Relaxed structures: I4/mmm In(101) on Pnma BeAl2O4(100)

8 cells of In(101) on 3 of BeAl2O4(100), with [1-3-1] along [010]; the film is strained by −0.3% and −4.8% in the plane and +4.3% along its normal. The learned potential PET-MAD placed the film on the substrate, for up to three pairs of terminations. DFT then relaxed up to 6 Å on each side of the interface, with the rest of the substrate held and the rest of the film rigid, and the same atoms of each slab alone.

The interface (Al48Be24In40O96), relaxed in r2SCAN+rVV10:
208
Lattice="0 5.4603 0 -13.2439 0 0 0 0 44.8" pbc="T T F"
O -9.936 0.085 6.873
O -5.521 0.085 6.873
O -1.106 0.085 6.873
O -9.937 2.645 6.874
O -5.522 2.645 6.874
O -1.108 2.645 6.874
Al -10.753 4.096 6.889
Al -6.339 4.096 6.889
Al -1.924 4.096 6.889
Be -10.69 1.365 7.444
Be -6.275 1.365 7.444
Be -1.861 1.365 7.444
O -12.19 1.364 7.71
O -7.775 1.364 7.71
O -3.361 1.364 7.71
O -12.177 4.095 7.811
O -7.763 4.095 7.811
O -3.348 4.095 7.811
Al -13.2 0.066 8.421
Al -8.785 0.066 8.421
Al -4.371 0.066 8.421
Al -13.2 2.663 8.421
Al -8.785 2.663 8.421
Al -4.37 2.663 8.421
O -9.928 1.365 9.079
O -5.514 1.365 9.079
O -1.099 1.365 9.079
O -9.787 4.095 9.23
O -5.372 4.095 9.23
O -0.958 4.095 9.23
Be -11.326 4.094 9.453
Be -6.912 4.094 9.453
Be -2.497 4.094 9.453
O -12.111 2.83 10.009
O -7.696 2.83 10.009
O -3.281 2.83 10.009
O -12.111 5.359 10.009
O -7.696 5.359 10.009
O -3.281 5.359 10.009
Al -11.047 1.364 10.558
Al -6.632 1.364 10.558
Al -2.217 1.364 10.558
Al -8.855 4.095 11.002
Al -4.44 4.095 11.002
Al -0.026 4.095 11.002
O -9.904 0.083 11.596
O -5.489 0.083 11.596
O -1.075 0.083 11.596
O -9.904 2.647 11.596
O -5.489 2.647 11.596
O -1.075 2.647 11.596
O -11.977 1.365 12.281
Be -9.121 1.365 12.257
O -7.562 1.365 12.281
Be -4.706 1.365 12.257
O -3.148 1.365 12.281
Be -0.291 1.365 12.257
O -12.177 4.095 12.499
O -7.763 4.095 12.499
O -3.348 4.095 12.499
Al -11.037 0 13.128
Al -6.622 0 13.128
Al -2.207 0 13.128
Al -11.037 2.73 13.128
Al -6.622 2.73 13.128
Al -2.207 2.73 13.128
O -9.896 1.365 13.757
O -5.481 1.365 13.757
O -1.067 1.365 13.757
Be -12.953 4.095 13.999
O -10.096 4.095 13.976
Be -8.538 4.095 13.999
O -5.681 4.095 13.976
Be -4.123 4.095 13.999
O -1.267 4.095 13.976
O -12.169 2.813 14.66
O -7.755 2.813 14.66
O -3.34 2.813 14.66
O -12.169 5.377 14.66
O -7.755 5.377 14.66
O -3.34 5.377 14.66
Al -13.222 1.365 15.261
Al -8.807 1.365 15.261
Al -4.392 1.365 15.261
Al -11.014 4.095 15.684
Al -6.6 4.095 15.684
Al -2.185 4.095 15.684
O -9.962 0.083 16.285
O -5.547 0.083 16.285
O -1.133 0.083 16.285
O -9.962 2.647 16.285
O -5.547 2.647 16.285
O -1.133 2.647 16.285
Be -10.745 1.365 16.946
Be -6.331 1.365 16.946
Be -1.916 1.365 16.946
O -12.303 1.365 16.969
O -7.889 1.365 16.969
O -3.474 1.365 16.969
O -12.103 4.095 17.188
O -7.688 4.095 17.188
O -3.274 4.095 17.188
Al -8.829 0 17.817
Al -4.415 0 17.817
Al 0 0 17.817
Al -8.829 2.73 17.817
Al -4.415 2.73 17.817
Al 0 2.73 17.817
O -9.97 1.365 18.446
O -5.555 1.365 18.446
O -1.141 1.365 18.446
Be -11.328 4.095 18.688
O -9.77 4.095 18.664
Be -6.913 4.095 18.688
O -5.355 4.095 18.664
Be -2.499 4.095 18.688
O -0.941 4.095 18.664
O -12.111 2.813 19.349
O -7.697 2.813 19.349
O -3.282 2.813 19.349
O -12.111 5.377 19.349
O -7.697 5.377 19.349
O -3.282 5.377 19.349
Al -6.646 1.364 19.945
Al -11.067 1.365 19.953
Al -2.224 1.364 19.965
Al -8.856 4.096 20.371
Al -4.422 4.096 20.375
Al -0.027 4.094 20.39
O -9.904 0.089 20.976
O -5.482 0.089 20.959
O -1.071 0.09 20.97
O -9.903 2.641 20.977
O -5.482 2.642 20.96
O -1.072 2.635 20.968
Be -9.125 1.364 21.599
Be -4.697 1.364 21.593
Be -0.297 1.363 21.608
O -11.979 1.364 21.673
O -7.567 1.365 21.653
O -3.143 1.363 21.687
O -12.163 4.09 21.89
O -7.751 4.103 21.859
O -3.343 4.095 21.888
Al -11.039 2.749 22.524
Al -6.608 2.755 22.49
Al -2.186 2.76 22.547
Al -11.041 5.437 22.523
Al -6.609 5.439 22.492
Al -2.186 5.426 22.553
O -5.529 1.364 23.116
O -1.093 1.364 23.147
O -9.933 1.362 23.16
O -10.058 4.093 23.319
O -5.655 4.098 23.313
O -1.228 4.09 23.298
Be -12.958 4.092 23.426
Be -8.516 4.093 23.352
Be -4.11 4.094 23.368
O -7.778 2.794 23.979
O -3.409 2.784 24.038
O -12.198 5.401 24.043
O -7.789 5.394 24.016
O -12.198 2.783 24.059
O -3.404 5.391 24.05
Al -4.343 1.355 24.441
Al -13.151 1.357 24.485
Al -8.697 1.373 24.454
In -10.846 4.076 25.593
In -6.576 4.119 25.602
In -3 4.011 26.085
In -1.532 1.279 26.785
In -5.61 1.375 26.869
In -8.737 1.961 27.108
In -11.644 1.224 27.28
In -0.115 3.946 27.445
In -3.423 0.578 29.127
In -5.054 3.364 29.296
In -6.665 0.593 29.573
In -8.255 3.385 29.632
In -9.912 0.537 29.718
In -0.203 0.595 29.762
In -11.486 3.283 29.822
In -1.926 3.257 29.848
In -13.239 2.168 32.526
In -9.928 2.168 32.526
In -6.617 2.168 32.526
In -3.307 2.168 32.526
In -11.584 4.898 32.526
In -8.273 4.898 32.526
In -4.962 4.898 32.526
In -1.651 4.898 32.526
In -11.607 1.262 35.299
In -8.296 1.262 35.299
In -4.985 1.262 35.299
In -1.674 1.262 35.299
In -9.952 3.992 35.299
In -6.641 3.992 35.299
In -3.33 3.992 35.299
In -0.019 3.992 35.299
In -9.974 0.375 38.077
In -6.663 0.375 38.077
In -3.352 0.375 38.077
In -0.041 0.375 38.077
In -11.629 3.105 38.077
In -8.318 3.105 38.077
In -5.007 3.105 38.077
In -1.696 3.105 38.077

The strained slab of I4/mmm In(101) alone (In40), relaxed in r2SCAN+rVV10:
40
Lattice="0 5.4603 0 -13.2439 0 0 0 0 25.6" pbc="T T F"
In -11.765 1.364 7.233
In -8.454 1.367 7.226
In -5.143 1.367 7.238
In -1.832 1.365 7.23
In -10.107 4.096 7.229
In -6.794 4.098 7.233
In -3.484 4.096 7.233
In -0.173 4.093 7.233
In -10.126 0.485 9.997
In -6.819 0.478 10
In -3.504 0.475 10.001
In -0.194 0.483 9.998
In -11.784 3.216 9.999
In -8.474 3.212 9.996
In -5.163 3.206 10.002
In -1.851 3.208 10
In -10.149 2.305 12.798
In -6.838 2.305 12.798
In -3.527 2.305 12.798
In -0.216 2.305 12.798
In -11.804 5.035 12.798
In -8.493 5.035 12.798
In -5.182 5.035 12.798
In -1.871 5.035 12.798
In -11.828 1.399 15.572
In -8.517 1.399 15.572
In -5.206 1.399 15.572
In -1.895 1.399 15.572
In -10.172 4.129 15.572
In -6.861 4.129 15.572
In -3.55 4.129 15.572
In -0.239 4.129 15.572
In -10.194 0.512 18.35
In -6.883 0.512 18.35
In -3.572 0.512 18.35
In -0.261 0.512 18.35
In -11.85 3.243 18.35
In -8.539 3.243 18.35
In -5.228 3.243 18.35
In -1.917 3.243 18.35
